Relaxed surfaces of SrCu4As2 (R-3m)

Miller indices refer to the conventional cell with roughly a = 4.2 Å, c = 23.3 Å. A slab's termination, or an adsorbate's site, needn't be the most stable one. Unless it was free, the lattice is the bulk crystal's, which may come from another functional.

A (10-14) slab (6 As, 12 Cu and 3 Sr atoms), relaxed in r2SCAN with the first 12 atoms held:
21
Lattice="4.1592 0 0 0 9.2161 0 0 0 24.1387" pbc="T T F"
Cu 0 8.012 6.879
Cu 2.08 0.086 7.181
As 0 1.163 7.536
Sr 2.08 3.568 7.609
As 0 5.855 7.648
Cu 2.08 6.949 8.34
Cu 0 8.439 9.205
Cu 2.08 0.671 9.524
Cu 0 2.038 10.096
As 2.08 3.109 10.849
Sr 0 5.462 10.819
As 2.08 7.815 10.789
Cu 0 8.88 11.737
Cu 2.08 0.941 11.954
Cu 0 2.381 12.448
Cu 2.08 4.004 13.256
As 0 5.075 13.988
Sr 2.08 7.353 14.054
As 0 0.526 14.187
Cu 2.08 1.636 14.289
Cu 0 2.919 14.744

A (10-14) slab with H added as an adsorbate (12 As, 24 Cu, 1 H and 6 Sr atoms), relaxed in r2SCAN with the first 24 atoms held:
43
Lattice="8.3184 0 0 0 9.2161 0 0 0 24.1387" pbc="T T F"
Cu 0 8.012 6.879
Cu 4.159 8.012 6.879
Cu 2.08 0.086 7.181
Cu 6.239 0.086 7.181
As 0 1.163 7.536
As 4.159 1.163 7.536
Sr 2.08 3.568 7.609
Sr 6.239 3.568 7.609
As 0 5.855 7.648
As 4.159 5.855 7.648
Cu 2.08 6.949 8.34
Cu 6.239 6.949 8.34
Cu 0 8.439 9.205
Cu 4.159 8.439 9.205
Cu 2.08 0.671 9.524
Cu 6.239 0.671 9.524
Cu 0 2.038 10.096
Cu 4.159 2.038 10.096
As 2.08 3.109 10.849
As 6.239 3.109 10.849
Sr 0 5.462 10.819
Sr 4.159 5.462 10.819
As 2.08 7.815 10.789
As 6.239 7.815 10.789
Cu 0.065 8.717 11.718
Cu 4.185 8.995 11.702
Cu 6.493 0.997 11.943
Cu 2.028 1.061 12.161
Cu 4.337 2.4 12.494
Cu 2.148 4.099 12.99
Cu 6.163 4.038 13.215
Cu 8.28 2.667 13.256
As 8.195 0.406 13.973
As 4.147 5.046 13.972
As 8.273 5.007 13.973
Sr 2.021 7.304 14.03
Sr 6.167 7.342 14.025
As 4.02 0.48 14.084
Cu 6.091 1.629 14.237
Cu 1.874 1.397 14.685
Cu 3.778 2.889 14.823
Cu 1.36 3.687 15.253
H 2.341 2.586 15.912

A (10-14) slab (12 As, 24 Cu and 6 Sr atoms), relaxed in r2SCAN with the first 24 atoms held:
42
Lattice="8.3184 0 0 0 9.2161 0 0 0 24.1387" pbc="T T F"
Cu 0 8.012 6.879
Cu 4.159 8.012 6.879
Cu 2.08 0.086 7.181
Cu 6.239 0.086 7.181
As 0 1.163 7.536
As 4.159 1.163 7.536
Sr 2.08 3.568 7.609
Sr 6.239 3.568 7.609
As 0 5.855 7.648
As 4.159 5.855 7.648
Cu 2.08 6.949 8.34
Cu 6.239 6.949 8.34
Cu 0 8.439 9.205
Cu 4.159 8.439 9.205
Cu 2.08 0.671 9.524
Cu 6.239 0.671 9.524
Cu 0 2.038 10.096
Cu 4.159 2.038 10.096
As 2.08 3.109 10.849
As 6.239 3.109 10.849
Sr 0 5.462 10.819
Sr 4.159 5.462 10.819
As 2.08 7.815 10.789
As 6.239 7.815 10.789
Cu 0.076 8.753 11.686
Cu 4.277 9.01 11.715
Cu 2.123 0.985 12.013
Cu 6.586 1.053 11.989
Cu 4.428 2.319 12.462
Cu 2.219 3.929 12.972
Cu 6.111 4.046 13.428
As 8.247 0.501 13.949
Cu 8.247 2.85 13.971
Sr 2.007 7.416 14.02
As 4.055 5.125 14.14
As 8.253 5.137 14.068
Sr 6.176 7.426 14.067
As 4.041 0.551 14.23
Cu 6.14 1.621 14.311
Cu 1.966 1.645 14.408
Cu 4.023 2.915 14.769
Cu 1.83 4.144 15.215

A (10-14) slab with CO added as an adsorbate (12 As, 1 C, 24 Cu, 1 O and 6 Sr atoms), relaxed in r2SCAN with the first 24 atoms held:
44
Lattice="8.3184 0 0 0 9.2161 0 0 0 24.1387" pbc="T T F"
Cu 0 8.012 6.879
Cu 4.159 8.012 6.879
Cu 2.08 0.086 7.181
Cu 6.239 0.086 7.181
As 0 1.163 7.536
As 4.159 1.163 7.536
Sr 2.08 3.568 7.609
Sr 6.239 3.568 7.609
As 0 5.855 7.648
As 4.159 5.855 7.648
Cu 2.08 6.949 8.34
Cu 6.239 6.949 8.34
Cu 0 8.439 9.205
Cu 4.159 8.439 9.205
Cu 2.08 0.671 9.524
Cu 6.239 0.671 9.524
Cu 0 2.038 10.096
Cu 4.159 2.038 10.096
As 2.08 3.109 10.849
As 6.239 3.109 10.849
Sr 0 5.462 10.819
Sr 4.159 5.462 10.819
As 2.08 7.815 10.789
As 6.239 7.815 10.789
Cu 8.239 8.78 11.725
Cu 4.076 8.947 11.736
Cu 1.852 0.96 11.947
Cu 6.181 0.97 11.965
Cu 3.956 2.306 12.442
Cu 8.225 2.572 12.613
Cu 6.195 4.013 13.243
Cu 2.119 3.993 13.273
As 0.012 5.017 13.887
As 0.096 0.496 14.027
As 4.169 5.085 14.016
Sr 2.112 7.344 14.035
Sr 6.286 7.335 14.041
As 4.284 0.53 14.21
Cu 2.172 1.609 14.275
Cu 6.374 1.651 14.299
Cu 4.263 2.907 14.713
Cu 0.137 2.943 15.05
C 0.239 2.811 16.864
O 0.319 2.726 17.997

A (10-14) slab with CO added as an adsorbate (12 As, 1 C, 24 Cu, 1 O and 6 Sr atoms), relaxed in r2SCAN with the first 24 atoms held:
44
Lattice="8.3184 0 0 0 9.2161 0 0 0 24.1387" pbc="T T F"
Cu 0 8.012 6.879
Cu 4.159 8.012 6.879
Cu 2.08 0.086 7.181
Cu 6.239 0.086 7.181
As 0 1.163 7.536
As 4.159 1.163 7.536
Sr 2.08 3.568 7.609
Sr 6.239 3.568 7.609
As 0 5.855 7.648
As 4.159 5.855 7.648
Cu 2.08 6.949 8.34
Cu 6.239 6.949 8.34
Cu 0 8.439 9.205
Cu 4.159 8.439 9.205
Cu 2.08 0.671 9.524
Cu 6.239 0.671 9.524
Cu 0 2.038 10.096
Cu 4.159 2.038 10.096
As 2.08 3.109 10.849
As 6.239 3.109 10.849
Sr 0 5.462 10.819
Sr 4.159 5.462 10.819
As 2.08 7.815 10.789
As 6.239 7.815 10.789
Cu 0.079 8.924 11.687
Cu 4.08 8.924 11.687
Cu 6.239 0.879 11.907
Cu 2.08 1.124 12.242
Cu 4.333 2.492 12.49
Cu 8.145 2.492 12.49
Cu 2.08 4.061 13.085
Cu 6.239 4.093 13.223
As 0.002 5.012 13.975
As 4.157 5.012 13.975
Sr 2.08 7.301 14.002
Sr 6.239 7.322 14.026
As 4.172 0.488 14.079
As 8.306 0.488 14.079
Cu 6.239 1.732 14.222
Cu 2.08 1.288 14.816
Cu 0.274 2.871 14.839
Cu 3.885 2.871 14.839
C 2.08 2.866 15.964
O 2.08 3.278 17.058

A (10-14) slab (12 As, 24 Cu and 6 Sr atoms), relaxed in r2SCAN with the first 24 atoms held:
42
Lattice="8.3184 0 0 0 9.2161 0 0 0 24.1387" pbc="T T F"
Cu 0 8.012 6.879
Cu 4.159 8.012 6.879
Cu 2.08 0.086 7.181
Cu 6.239 0.086 7.181
As 0 1.163 7.536
As 4.159 1.163 7.536
Sr 2.08 3.568 7.609
Sr 6.239 3.568 7.609
As 0 5.855 7.648
As 4.159 5.855 7.648
Cu 2.08 6.949 8.34
Cu 6.239 6.949 8.34
Cu 0 8.439 9.205
Cu 4.159 8.439 9.205
Cu 2.08 0.671 9.524
Cu 6.239 0.671 9.524
Cu 0 2.038 10.096
Cu 4.159 2.038 10.096
As 2.08 3.109 10.849
As 6.239 3.109 10.849
Sr 0 5.462 10.819
Sr 4.159 5.462 10.819
As 2.08 7.815 10.789
As 6.239 7.815 10.789
Cu 4.021 8.897 11.715
Cu 8.176 8.898 11.723
Cu 1.847 0.946 11.983
Cu 6.006 0.952 11.985
Cu 3.875 2.338 12.429
Cu 8.044 2.341 12.43
Cu 2.183 4.063 13.307
Cu 6.338 4.06 13.295
As 0.108 5.122 13.997
As 4.268 5.125 13.997
Sr 2.196 7.379 14.063
Sr 6.355 7.379 14.066
As 0.202 0.552 14.165
As 4.363 0.555 14.16
Cu 2.281 1.637 14.329
Cu 6.444 1.642 14.33
Cu 0.209 2.946 14.671
Cu 4.365 2.946 14.669

A (10-14) slab (12 As, 24 Cu and 6 Sr atoms), relaxed in r2SCAN with the first 24 atoms held:
42
Lattice="8.3184 0 0 0 9.2161 0 0 0 24.1387" pbc="T T F"
Cu 0 8.012 6.879
Cu 4.159 8.012 6.879
Cu 2.08 0.086 7.181
Cu 6.239 0.086 7.181
As 0 1.163 7.536
As 4.159 1.163 7.536
Sr 2.08 3.568 7.609
Sr 6.239 3.568 7.609
As 0 5.855 7.648
As 4.159 5.855 7.648
Cu 2.08 6.949 8.34
Cu 6.239 6.949 8.34
Cu 0 8.439 9.205
Cu 4.159 8.439 9.205
Cu 2.08 0.671 9.524
Cu 6.239 0.671 9.524
Cu 0 2.038 10.096
Cu 4.159 2.038 10.096
As 2.08 3.109 10.849
As 6.239 3.109 10.849
Sr 0 5.462 10.819
Sr 4.159 5.462 10.819
As 2.08 7.815 10.789
As 6.239 7.815 10.789
Cu 0.002 8.878 11.736
Cu 4.157 8.878 11.736
Cu 6.239 0.935 11.949
Cu 2.08 0.944 11.954
Cu 4.172 2.378 12.448
Cu 8.305 2.378 12.448
Cu 2.08 3.999 13.259
Cu 6.239 4.006 13.263
As 0 5.074 13.987
As 4.159 5.074 13.987
Sr 2.08 7.352 14.053
Sr 6.239 7.351 14.054
As 4.161 0.525 14.187
As 8.317 0.525 14.187
Cu 2.08 1.627 14.296
Cu 6.239 1.641 14.284
Cu 0.006 2.917 14.743
Cu 4.153 2.917 14.743

A (0001) slab (8 As, 16 Cu and 4 Sr atoms), relaxed in r2SCAN:
28
Lattice="4.1592 0 0 0 7.204 0 0 0 31.1317" pbc="T T F"
Sr 0 0.048 7.954
As 0 2.44 9.75
As 2.08 5.928 9.663
Cu 2.08 1.155 10.25
Cu 0 4.829 10.313
Cu 2.08 3.533 11.028
Cu 0 0.074 11.147
Cu 2.08 5.971 12.113
Cu 0 2.449 12.174
Cu 2.08 1.189 12.995
Cu 0 4.82 13.049
As 2.08 3.605 13.515
As 0 7.197 13.555
Sr 0 2.41 15.56
Sr 2.08 5.995 15.572
As 2.08 1.208 17.577
As 0 4.8 17.616
Cu 0 0.012 18.137
Cu 2.08 3.584 18.082
Cu 0 2.433 19.018
Cu 2.08 5.955 18.958
Cu 2.08 1.127 19.985
Cu 0 4.872 20.104
Cu 2.08 3.575 20.819
Cu 0 0.046 20.881
As 2.08 5.965 21.382
As 0 2.477 21.469
Sr 2.08 1.153 23.178

A (0001) slab with H added as an adsorbate (16 As, 32 Cu, 1 H and 8 Sr atoms), relaxed in r2SCAN with the first 30 atoms held:
57
Lattice="4.1592 7.204 0 -4.1592 7.204 0 0 0 31.1317" pbc="T T F"
Sr 0 0.048 6.704
Sr 0 7.252 6.704
As -2.08 5.928 8.413
As 2.08 5.928 8.413
As 0 2.44 8.5
As 0 9.644 8.5
Cu -2.08 8.359 9
Cu 2.08 8.359 9
Cu 0 4.829 9.063
Cu 0 12.033 9.063
Cu -2.08 10.736 9.778
Cu 2.08 10.736 9.778
Cu 0 0.074 9.897
Cu 0 7.278 9.897
Cu 0 2.449 10.924
Cu -2.08 5.971 10.863
Cu 2.08 5.971 10.863
Cu 0 9.653 10.924
Cu -2.08 8.393 11.745
Cu 2.08 8.393 11.745
Cu 0 4.82 11.799
Cu 0 12.024 11.799
As -2.08 3.605 12.265
As 2.08 3.605 12.265
As 0 7.197 12.305
As 0 14.401 12.305
Sr 0 2.41 14.31
Sr -2.08 5.995 14.322
Sr 2.08 5.995 14.322
Sr 0 9.614 14.31
As 0 4.699 16.341
As -2.014 8.409 16.339
As 2.014 8.409 16.339
As 0 12.128 16.336
Cu 0 7.048 16.833
Cu 0 0.218 16.942
Cu -1.987 10.799 16.855
Cu 1.987 10.799 16.855
Cu -2.213 5.995 17.716
Cu 2.213 5.995 17.716
Cu 0 9.406 17.728
Cu 0 2.686 17.839
Cu 0 5.07 18.786
Cu -2.264 8.365 18.759
Cu 2.264 8.365 18.759
Cu 0 11.846 18.783
Cu 0 7.429 19.514
Cu -1.953 3.591 19.62
Cu 1.953 3.591 19.62
Cu 0 14.2 19.704
As -1.981 5.967 20.126
As 1.981 5.967 20.126
As 0 9.799 20.141
As 0 2.26 20.246
Sr -1.886 8.346 21.992
Sr 1.886 8.346 21.992
H 0 8.224 23.428

A (0001) slab (16 As, 32 Cu and 8 Sr atoms), relaxed in r2SCAN with the first 30 atoms held:
56
Lattice="4.1592 7.204 0 -4.1592 7.204 0 0 0 31.1317" pbc="T T F"
Sr 0 0.048 6.704
Sr 0 7.252 6.704
As -2.08 5.928 8.413
As 2.08 5.928 8.413
As 0 2.44 8.5
As 0 9.644 8.5
Cu -2.08 8.359 9
Cu 2.08 8.359 9
Cu 0 4.829 9.063
Cu 0 12.033 9.063
Cu -2.08 10.736 9.778
Cu 2.08 10.736 9.778
Cu 0 0.074 9.897
Cu 0 7.278 9.897
Cu 0 2.449 10.924
Cu -2.08 5.971 10.863
Cu 2.08 5.971 10.863
Cu 0 9.653 10.924
Cu -2.08 8.393 11.745
Cu 2.08 8.393 11.745
Cu 0 4.82 11.799
Cu 0 12.024 11.799
As -2.08 3.605 12.265
As 2.08 3.605 12.265
As 0 7.197 12.305
As 0 14.401 12.305
Sr 0 2.41 14.31
Sr -2.08 5.995 14.322
Sr 2.08 5.995 14.322
Sr 0 9.614 14.31
As 0 4.702 16.333
As -2.004 8.409 16.344
As 2.004 8.409 16.344
As 0 12.13 16.337
Cu 0 0.206 16.899
Cu 0 7.045 16.872
Cu -1.974 10.791 16.871
Cu 1.974 10.791 16.871
Cu -2.235 5.972 17.728
Cu 2.235 5.972 17.728
Cu 0 2.664 17.785
Cu 0 9.389 17.817
Cu -2.262 8.331 18.748
Cu 2.262 8.331 18.748
Cu 0 5.07 18.77
Cu 0 11.787 18.778
Cu -1.97 3.565 19.591
Cu 1.97 3.565 19.591
Cu 0 7.423 19.586
Cu 0 14.147 19.657
As -1.974 5.937 20.134
As 1.974 5.937 20.134
As 0 2.249 20.184
As 0 9.787 20.273
Sr -2.054 8.318 21.937
Sr 2.054 8.318 21.937

A (0001) slab with CO added as an adsorbate (16 As, 1 C, 32 Cu, 1 O and 8 Sr atoms), relaxed in r2SCAN with the first 30 atoms held:
58
Lattice="4.1592 7.204 0 -4.1592 7.204 0 0 0 31.1317" pbc="T T F"
Sr 0 0.048 6.704
Sr 0 7.252 6.704
As -2.08 5.928 8.413
As 2.08 5.928 8.413
As 0 2.44 8.5
As 0 9.644 8.5
Cu -2.08 8.359 9
Cu 2.08 8.359 9
Cu 0 4.829 9.063
Cu 0 12.033 9.063
Cu -2.08 10.736 9.778
Cu 2.08 10.736 9.778
Cu 0 0.074 9.897
Cu 0 7.278 9.897
Cu 0 2.449 10.924
Cu -2.08 5.971 10.863
Cu 2.08 5.971 10.863
Cu 0 9.653 10.924
Cu -2.08 8.393 11.745
Cu 2.08 8.393 11.745
Cu 0 4.82 11.799
Cu 0 12.024 11.799
As -2.08 3.605 12.265
As 2.08 3.605 12.265
As 0 7.197 12.305
As 0 14.401 12.305
Sr 0 2.41 14.31
Sr -2.08 5.995 14.322
Sr 2.08 5.995 14.322
Sr 0 9.614 14.31
As -0.082 4.785 16.342
As 2.085 8.281 16.338
As -2.077 8.567 16.319
As 0.079 11.978 16.355
Cu 2.077 10.605 16.836
Cu 2.074 3.849 16.893
Cu -4.032 7.169 16.871
Cu -0.117 7.184 16.885
Cu 0.167 2.391 17.718
Cu -2.068 5.699 17.745
Cu 2.081 6.314 17.846
Cu -0.178 9.61 17.761
Cu -2.08 8.076 18.662
Cu 2.069 8.695 18.747
Cu 0.138 4.831 18.816
Cu -0.128 12.053 18.826
Cu -2.063 10.567 19.528
Cu 0.128 7.23 19.588
Cu 4.018 7.246 19.56
Cu -2.093 3.782 19.735
As -0.086 2.483 20.146
As -2.097 6.098 20.129
As 2.075 5.767 20.185
As 0.088 9.656 20.212
Sr -2.153 8.459 21.934
Sr 2.145 8.243 21.955
C 0.098 1.21 23.764
O 3.227 8.446 24.348

A (0001) slab with CO added as an adsorbate (16 As, 1 C, 32 Cu, 1 O and 8 Sr atoms), relaxed in r2SCAN with the first 30 atoms held:
58
Lattice="4.1592 7.204 0 -4.1592 7.204 0 0 0 31.1317" pbc="T T F"
Sr 0 0.048 6.704
Sr 0 7.252 6.704
As -2.08 5.928 8.413
As 2.08 5.928 8.413
As 0 2.44 8.5
As 0 9.644 8.5
Cu -2.08 8.359 9
Cu 2.08 8.359 9
Cu 0 4.829 9.063
Cu 0 12.033 9.063
Cu -2.08 10.736 9.778
Cu 2.08 10.736 9.778
Cu 0 0.074 9.897
Cu 0 7.278 9.897
Cu 0 2.449 10.924
Cu -2.08 5.971 10.863
Cu 2.08 5.971 10.863
Cu 0 9.653 10.924
Cu -2.08 8.393 11.745
Cu 2.08 8.393 11.745
Cu 0 4.82 11.799
Cu 0 12.024 11.799
As -2.08 3.605 12.265
As 2.08 3.605 12.265
As 0 7.197 12.305
As 0 14.401 12.305
Sr 0 2.41 14.31
Sr -2.08 5.995 14.322
Sr 2.08 5.995 14.322
Sr 0 9.614 14.31
As 0.086 4.783 16.346
As -2.08 8.285 16.34
As 2.08 8.576 16.321
As -0.086 11.987 16.346
Cu -2.08 10.613 16.822
Cu -2.08 3.867 16.875
Cu 0.123 7.181 16.891
Cu 4.036 7.181 16.891
Cu -0.182 2.416 17.756
Cu 2.08 5.707 17.759
Cu 0.182 9.62 17.756
Cu -2.08 6.36 17.875
Cu 2.08 8.088 18.653
Cu -2.08 8.751 18.742
Cu -0.146 4.891 18.804
Cu 0.146 12.095 18.804
Cu 2.08 10.589 19.464
Cu -4.023 7.286 19.586
Cu -0.137 7.286 19.586
Cu 2.08 3.844 19.737
As 2.08 6.155 20.15
As 0.099 2.52 20.199
As -2.08 5.769 20.195
As -0.099 9.724 20.199
Sr -2.08 8.241 21.91
Sr 2.08 8.544 21.894
C 2.08 6.238 23.294
O 2.08 5.191 23.763

A (0001) slab with H added as an adsorbate (16 As, 32 Cu, 1 H and 8 Sr atoms), relaxed in r2SCAN with the first 30 atoms held:
57
Lattice="4.1592 7.204 0 -4.1592 7.204 0 0 0 31.1317" pbc="T T F"
Sr 0 0.048 6.704
Sr 0 7.252 6.704
As -2.08 5.928 8.413
As 2.08 5.928 8.413
As 0 2.44 8.5
As 0 9.644 8.5
Cu -2.08 8.359 9
Cu 2.08 8.359 9
Cu 0 4.829 9.063
Cu 0 12.033 9.063
Cu -2.08 10.736 9.778
Cu 2.08 10.736 9.778
Cu 0 0.074 9.897
Cu 0 7.278 9.897
Cu 0 2.449 10.924
Cu -2.08 5.971 10.863
Cu 2.08 5.971 10.863
Cu 0 9.653 10.924
Cu -2.08 8.393 11.745
Cu 2.08 8.393 11.745
Cu 0 4.82 11.799
Cu 0 12.024 11.799
As -2.08 3.605 12.265
As 2.08 3.605 12.265
As 0 7.197 12.305
As 0 14.401 12.305
Sr 0 2.41 14.31
Sr -2.08 5.995 14.322
Sr 2.08 5.995 14.322
Sr 0 9.614 14.31
As 2.077 8.286 16.336
As -2.082 8.565 16.315
As -0.079 4.798 16.354
As 0.082 11.972 16.364
Cu -4.05 7.169 16.85
Cu 2.089 10.614 16.83
Cu 2.074 3.852 16.88
Cu -0.129 7.204 16.908
Cu 0.173 2.387 17.688
Cu -2.09 5.723 17.746
Cu 2.054 6.32 17.85
Cu -0.171 9.651 17.776
Cu -2.055 8.113 18.674
Cu 2.041 8.711 18.749
Cu 0.105 4.854 18.841
Cu -0.154 12.092 18.828
Cu 4.014 7.292 19.514
Cu -2.072 10.608 19.534
Cu 0.124 7.241 19.64
Cu -2.159 3.806 19.736
As -0.118 2.539 20.081
As -2.113 6.126 20.131
As 2.078 5.808 20.201
As 0.045 9.646 20.244
Sr 2.24 8.296 21.988
Sr -2.302 8.481 21.965
H -0.019 1.104 23.411

A (0001) slab (16 As, 32 Cu and 8 Sr atoms), relaxed in r2SCAN with the first 30 atoms held:
56
Lattice="4.1592 7.204 0 -4.1592 7.204 0 0 0 31.1317" pbc="T T F"
Sr 0 0.048 6.704
Sr 0 7.252 6.704
As -2.08 5.928 8.413
As 2.08 5.928 8.413
As 0 2.44 8.5
As 0 9.644 8.5
Cu -2.08 8.359 9
Cu 2.08 8.359 9
Cu 0 4.829 9.063
Cu 0 12.033 9.063
Cu -2.08 10.736 9.778
Cu 2.08 10.736 9.778
Cu 0 0.074 9.897
Cu 0 7.278 9.897
Cu 0 2.449 10.924
Cu -2.08 5.971 10.863
Cu 2.08 5.971 10.863
Cu 0 9.653 10.924
Cu -2.08 8.393 11.745
Cu 2.08 8.393 11.745
Cu 0 4.82 11.799
Cu 0 12.024 11.799
As -2.08 3.605 12.265
As 2.08 3.605 12.265
As 0 7.197 12.305
As 0 14.401 12.305
Sr 0 2.41 14.31
Sr -2.08 5.995 14.322
Sr 2.08 5.995 14.322
Sr 0 9.614 14.31
As 2.081 8.285 16.342
As -2.081 8.576 16.32
As -0.085 4.785 16.351
As 0.082 11.987 16.352
Cu 2.079 10.611 16.836
Cu 2.076 3.866 16.889
Cu -4.037 7.183 16.881
Cu -0.123 7.187 16.882
Cu 0.173 2.415 17.757
Cu -2.078 5.709 17.75
Cu -0.18 9.627 17.754
Cu 2.077 6.343 17.865
Cu -2.08 8.091 18.654
Cu 2.07 8.733 18.744
Cu 0.135 4.881 18.819
Cu -0.14 12.094 18.82
Cu -2.082 10.598 19.5
Cu 0.132 7.279 19.577
Cu 4.015 7.291 19.572
Cu -2.087 3.824 19.729
As -2.091 6.138 20.136
As -0.095 2.514 20.207
As 2.076 5.79 20.203
As 0.084 9.71 20.205
Sr 2.075 8.269 21.924
Sr -2.086 8.502 21.896

A (10-17) slab (8 As, 16 Cu and 4 Sr atoms), relaxed in r2SCAN with the first 14 atoms held:
28
Lattice="4.1592 0 0 -2.0796 11.5113 0 0 0 24.0986" pbc="T T F"
As 0 3.251 10.161
Cu 2.08 4.484 10.601
Sr 2.08 0.992 10.819
Cu 0 5.955 10.787
Cu 2.08 7.54 10.85
Cu 0 9.011 11.036
As 2.08 10.243 11.476
As 2.08 5.881 12.623
Cu 0 7.114 13.063
Cu 2.08 8.584 13.249
Sr 0 3.622 13.28
Cu 0 10.17 13.311
Cu 0 0.129 13.497
As 2.08 1.362 13.937
As 2.08 0.776 7.686
Cu 0 1.785 8.214
Sr 2.08 9.972 8.217
Cu 2.08 3.24 8.434
Cu 0 4.949 8.552
Cu 2.08 6.255 8.728
As 0 7.502 8.829
As 0 8.622 15.269
Cu 2.08 9.869 15.37
Cu 0 11.175 15.547
Cu 0 1.373 15.665
Cu 2.08 2.828 15.884
Sr 2.08 6.152 15.882
As 0 3.837 16.413

A (10-17) slab (8 As, 16 Cu and 4 Sr atoms), relaxed in r2SCAN with the first 14 atoms held:
28
Lattice="4.1592 0 0 -2.0796 11.5113 0 0 0 24.0986" pbc="T T F"
As 2.08 0.776 6.436
Cu 0 1.785 6.964
Sr 2.08 9.972 6.967
Cu 2.08 3.24 7.184
Cu 0 4.949 7.302
Cu 2.08 6.255 7.478
As 0 7.502 7.579
As 0 3.251 8.911
Cu 2.08 4.484 9.351
Cu 0 5.955 9.537
Sr 2.08 0.992 9.569
Cu 2.08 7.54 9.6
Cu 0 9.011 9.786
As 2.08 10.243 10.226
As 1.836 5.97 11.448
Cu -0.305 7.188 11.888
Sr -0.158 3.719 12.018
Cu 1.721 8.513 11.955
Cu -0.352 9.903 12.032
Cu 3.978 0.02 12.323
As 1.921 1.367 12.701
As 0.07 8.614 14.142
Cu 2.156 9.732 14.129
Cu 0.082 11.082 14.146
Cu -0.107 1.512 14.303
Cu 1.98 2.912 14.588
Sr 2.019 6.176 14.7
As -0.095 3.889 15.173

A (10-17) slab with H added as an adsorbate (16 As, 32 Cu, 1 H and 8 Sr atoms), relaxed in r2SCAN with the first 28 atoms held:
57
Lattice="8.3184 0 0 -2.0796 11.5113 0 0 0 24.0986" pbc="T T F"
As 2.08 0.776 6.436
As 6.239 0.776 6.436
Cu 0 1.785 6.964
Cu 4.159 1.785 6.964
Sr 2.08 9.972 6.967
Sr 6.239 9.972 6.967
Cu 2.08 3.24 7.184
Cu 6.239 3.24 7.184
Cu 0 4.949 7.302
Cu 4.159 4.949 7.302
Cu 2.08 6.255 7.478
Cu 6.239 6.255 7.478
As 0 7.502 7.579
As 4.159 7.502 7.579
As 0 3.251 8.911
As 4.159 3.251 8.911
Cu 2.08 4.484 9.351
Cu 6.239 4.484 9.351
Cu 0 5.955 9.537
Cu 4.159 5.955 9.537
Sr 2.08 0.992 9.569
Sr 6.239 0.992 9.569
Cu 2.08 7.54 9.6
Cu 6.239 7.54 9.6
Cu 0 9.011 9.786
Cu 4.159 9.011 9.786
As 2.08 10.243 10.226
As 6.239 10.243 10.226
As 1.905 5.974 11.434
As 6.032 5.972 11.43
Cu -0.282 7.176 11.897
Cu 3.981 7.249 11.912
Cu 1.773 8.466 11.892
Sr -0.119 3.688 12.045
Sr 4.028 3.699 12.011
Cu 3.841 9.931 12.02
Cu -0.173 10.103 12.03
Cu 8.13 0.056 12.239
Cu 6.023 8.687 12.206
Cu 4.027 0.079 12.312
As 1.96 1.341 12.634
As 6.142 1.383 12.694
As -0.161 8.593 14.019
Cu 1.938 9.705 14.035
As 4.132 8.659 14.134
Cu 3.963 11.122 14.186
Cu 4.046 1.5 14.329
Cu -0.09 11.191 14.321
Cu -0.133 1.291 14.476
Cu 6.136 9.977 14.461
Cu 1.945 2.854 14.561
Cu 6.139 2.887 14.592
Sr 1.958 6.172 14.665
Sr 6.127 6.15 14.692
As -0.104 3.848 15.173
As 4.033 3.861 15.152
H -1.612 11.377 15.238

A (10-17) slab with H added as an adsorbate (16 As, 32 Cu, 1 H and 8 Sr atoms), relaxed in r2SCAN with the first 28 atoms held:
57
Lattice="8.3184 0 0 -2.0796 11.5113 0 0 0 24.0986" pbc="T T F"
As 2.08 0.776 6.436
As 6.239 0.776 6.436
Cu 0 1.785 6.964
Cu 4.159 1.785 6.964
Sr 2.08 9.972 6.967
Sr 6.239 9.972 6.967
Cu 2.08 3.24 7.184
Cu 6.239 3.24 7.184
Cu 0 4.949 7.302
Cu 4.159 4.949 7.302
Cu 2.08 6.255 7.478
Cu 6.239 6.255 7.478
As 0 7.502 7.579
As 4.159 7.502 7.579
As 0 3.251 8.911
As 4.159 3.251 8.911
Cu 2.08 4.484 9.351
Cu 6.239 4.484 9.351
Cu 0 5.955 9.537
Cu 4.159 5.955 9.537
Sr 2.08 0.992 9.569
Sr 6.239 0.992 9.569
Cu 2.08 7.54 9.6
Cu 6.239 7.54 9.6
Cu 0 9.011 9.786
Cu 4.159 9.011 9.786
As 2.08 10.243 10.226
As 6.239 10.243 10.226
As 2.274 5.961 11.43
As 6.429 5.972 11.432
Cu 0.241 7.182 11.897
Cu 4.417 7.212 11.891
Cu 2.367 8.526 11.94
Sr 0.126 3.674 12.04
Sr 4.285 3.69 12.01
Cu 0.275 10.043 12.046
Cu 4.463 9.983 12.035
Cu 6.548 8.576 12.059
Cu 0.17 0.116 12.203
Cu 4.361 0.047 12.278
As 2.25 1.312 12.662
As 6.403 1.35 12.684
As -0.136 8.56 14.051
As 4.061 8.63 14.081
Cu 1.912 9.739 14.092
Cu 3.964 11.108 14.203
Cu 4.192 1.47 14.322
Cu 6.097 9.864 14.311
Cu -0.165 11.132 14.291
Cu -0.011 1.309 14.483
Cu 2.096 2.835 14.57
Cu 6.275 2.857 14.591
Sr 2.088 6.145 14.667
Sr 6.253 6.135 14.689
As 0.038 3.817 15.169
As 4.187 3.838 15.154
H -1.674 11.293 15.151
